Relaxed structures from a DFT study of these cases:
- an inhibitor layer of trichloro(propyl)silane (bound by Si(nPr)Cl3 → SiC3H7Cl2* + Cl*) on bare TiN(100)
- a full inhibitor layer of trichloro(propyl)silane (bound by Si(nPr)Cl3 → SiC3H7Cl2* + Cl*) on bare TiN(100)

They can include metastable forms and reference structures, such as a clean host or a free molecule. Learned potentials proposed many of the starting structures, and made any amorphous part.

A slab (C6Cl6H14N80Si2Ti80), relaxed in r2SCAN+rVV10 with the first 80 atoms held:
188
Lattice="13.3585 0 0 0 13.3585 0 0 0 25" pbc="T T F"
N 0 0 6
N 6.679 0 6
Ti 4.676 0.668 6
Ti 11.355 0.668 6
N 2.672 1.336 6
N 9.351 1.336 6
Ti 0.668 2.004 6
Ti 7.347 2.004 6
N 5.343 2.672 6
N 12.023 2.672 6
Ti 3.34 3.34 6
Ti 10.019 3.34 6
N 1.336 4.008 6
N 8.015 4.008 6
Ti 6.011 4.676 6
Ti 12.691 4.676 6
N 4.008 5.343 6
N 10.687 5.343 6
Ti 2.004 6.011 6
Ti 8.683 6.011 6
N 0 6.679 6
N 6.679 6.679 6
Ti 4.676 7.347 6
Ti 11.355 7.347 6
N 2.672 8.015 6
N 9.351 8.015 6
Ti 0.668 8.683 6
Ti 7.347 8.683 6
N 5.343 9.351 6
N 12.023 9.351 6
Ti 3.34 10.019 6
Ti 10.019 10.019 6
N 1.336 10.687 6
N 8.015 10.687 6
Ti 6.011 11.355 6
Ti 12.691 11.355 6
N 4.008 12.023 6
N 10.687 12.023 6
Ti 2.004 12.691 6
Ti 8.683 12.691 6
Ti 0 0 8.112
Ti 6.679 0 8.112
N 4.676 0.668 8.112
N 11.355 0.668 8.112
Ti 2.672 1.336 8.112
Ti 9.351 1.336 8.112
N 0.668 2.004 8.112
N 7.347 2.004 8.112
Ti 5.343 2.672 8.112
Ti 12.023 2.672 8.112
N 3.34 3.34 8.112
N 10.019 3.34 8.112
Ti 1.336 4.008 8.112
Ti 8.015 4.008 8.112
N 6.011 4.676 8.112
N 12.691 4.676 8.112
Ti 4.008 5.343 8.112
Ti 10.687 5.343 8.112
N 2.004 6.011 8.112
N 8.683 6.011 8.112
Ti 0 6.679 8.112
Ti 6.679 6.679 8.112
N 4.676 7.347 8.112
N 11.355 7.347 8.112
Ti 2.672 8.015 8.112
Ti 9.351 8.015 8.112
N 0.668 8.683 8.112
N 7.347 8.683 8.112
Ti 5.343 9.351 8.112
Ti 12.023 9.351 8.112
N 3.34 10.019 8.112
N 10.019 10.019 8.112
Ti 1.336 10.687 8.112
Ti 8.015 10.687 8.112
N 6.011 11.355 8.112
N 12.691 11.355 8.112
Ti 4.008 12.023 8.112
Ti 10.687 12.023 8.112
N 2.004 12.691 8.112
N 8.683 12.691 8.112
N 6.678 0.004 10.248
Ti 4.651 0.692 10.222
Ti 11.344 0.657 10.234
Ti 0.694 1.999 10.224
Ti 7.349 2.017 10.241
N 5.346 2.67 10.228
N 12.024 2.668 10.244
Ti 3.35 3.324 10.236
Ti 10 3.328 10.234
N 1.337 4.009 10.247
Ti 6.001 4.654 10.229
Ti 12.682 4.678 10.222
N 10.685 5.346 10.243
Ti 2.018 6.006 10.235
Ti 8.68 5.991 10.228
N 0.002 6.677 10.242
N 6.682 6.679 10.242
Ti 4.678 7.34 10.226
Ti 11.36 7.373 10.218
N 2.669 8.014 10.242
N 9.35 8.017 10.246
Ti 0.649 8.684 10.217
Ti 7.354 8.703 10.229
N 5.345 9.35 10.24
Ti 3.341 10.014 10.222
Ti 10.037 10.035 10.235
N 1.334 10.69 10.244
Ti 12.669 11.336 10.229
Ti 6.019 11.353 10.226
N 4.008 12.025 10.241
N 10.69 12.025 10.227
Ti 2.007 12.71 10.22
Ti 8.707 12.682 10.228
N 2.67 1.337 10.27
N 9.348 1.332 10.252
N 8.01 4.006 10.253
N 4.009 5.338 10.253
N 12.022 9.351 10.27
N 8.023 10.691 10.253
N 13.356 13.354 10.251
Ti 12.016 2.673 12.233
Ti 1.337 4.006 12.243
Ti 10.684 5.34 12.234
Ti 0 6.681 12.239
Ti 6.686 6.689 12.233
Ti 2.676 8.012 12.234
Ti 9.355 8.02 12.24
Ti 5.343 9.353 12.236
Ti 1.329 10.679 12.234
Ti 4.003 12.028 12.235
Ti 6.678 13.355 12.236
Ti 0.011 0.005 12.25
N 4.683 0.655 12.343
N 11.37 0.676 12.344
Ti 9.344 1.343 12.32
N 0.652 2.01 12.342
N 7.346 1.992 12.347
Ti 5.342 2.648 12.331
N 3.329 3.345 12.319
Ti 8.016 4.016 12.325
N 6.015 4.695 12.285
Ti 4.009 5.359 12.316
N 11.349 7.329 12.329
N 0.685 8.677 12.332
N 10.018 10.008 12.325
Ti 7.999 10.687 12.315
Ti 10.71 12.014 12.328
N 1.999 12.675 12.34
N 8.666 12.695 12.287
N 10.025 3.343 12.381
N 12.689 4.676 12.379
N 1.999 6.014 12.383
N 8.688 6.023 12.364
N 4.679 7.357 12.367
N 7.347 8.681 12.381
N 3.338 10.018 12.379
N 6.001 11.359 12.369
N 12.704 11.359 12.351
Ti 2.665 1.335 12.461
Ti 12.027 9.339 12.466
Cl 2.65 1.353 14.81
Cl 12.058 9.211 14.81
Si 10.043 12.223 14.843
H 12.629 0.023 14.905
Cl 9.3 0.956 14.935
Si 5.523 3.334 14.851
Cl 7.595 4.141 14.949
Cl 4.33 5.188 14.956
Cl 8.182 11.049 14.969
H 13.281 11.905 15.637
C 12.983 12.935 15.849
H 5.47 0.625 15.854
H 0.503 0.141 16.154
H 6.968 1.241 16.531
C 5.329 2.651 16.585
C 10.692 12.061 16.597
C 5.884 1.225 16.675
H 10.995 11.013 16.696
H 4.255 2.647 16.796
C 11.876 12.987 16.899
H 11.519 0.658 16.995
H 5.808 3.309 17.316
H 9.872 12.23 17.301
H 12.296 12.716 17.872
C 5.547 0.553 18
H 4.465 0.48 18.129
H 5.963 12.903 18.05
H 5.947 1.125 18.84
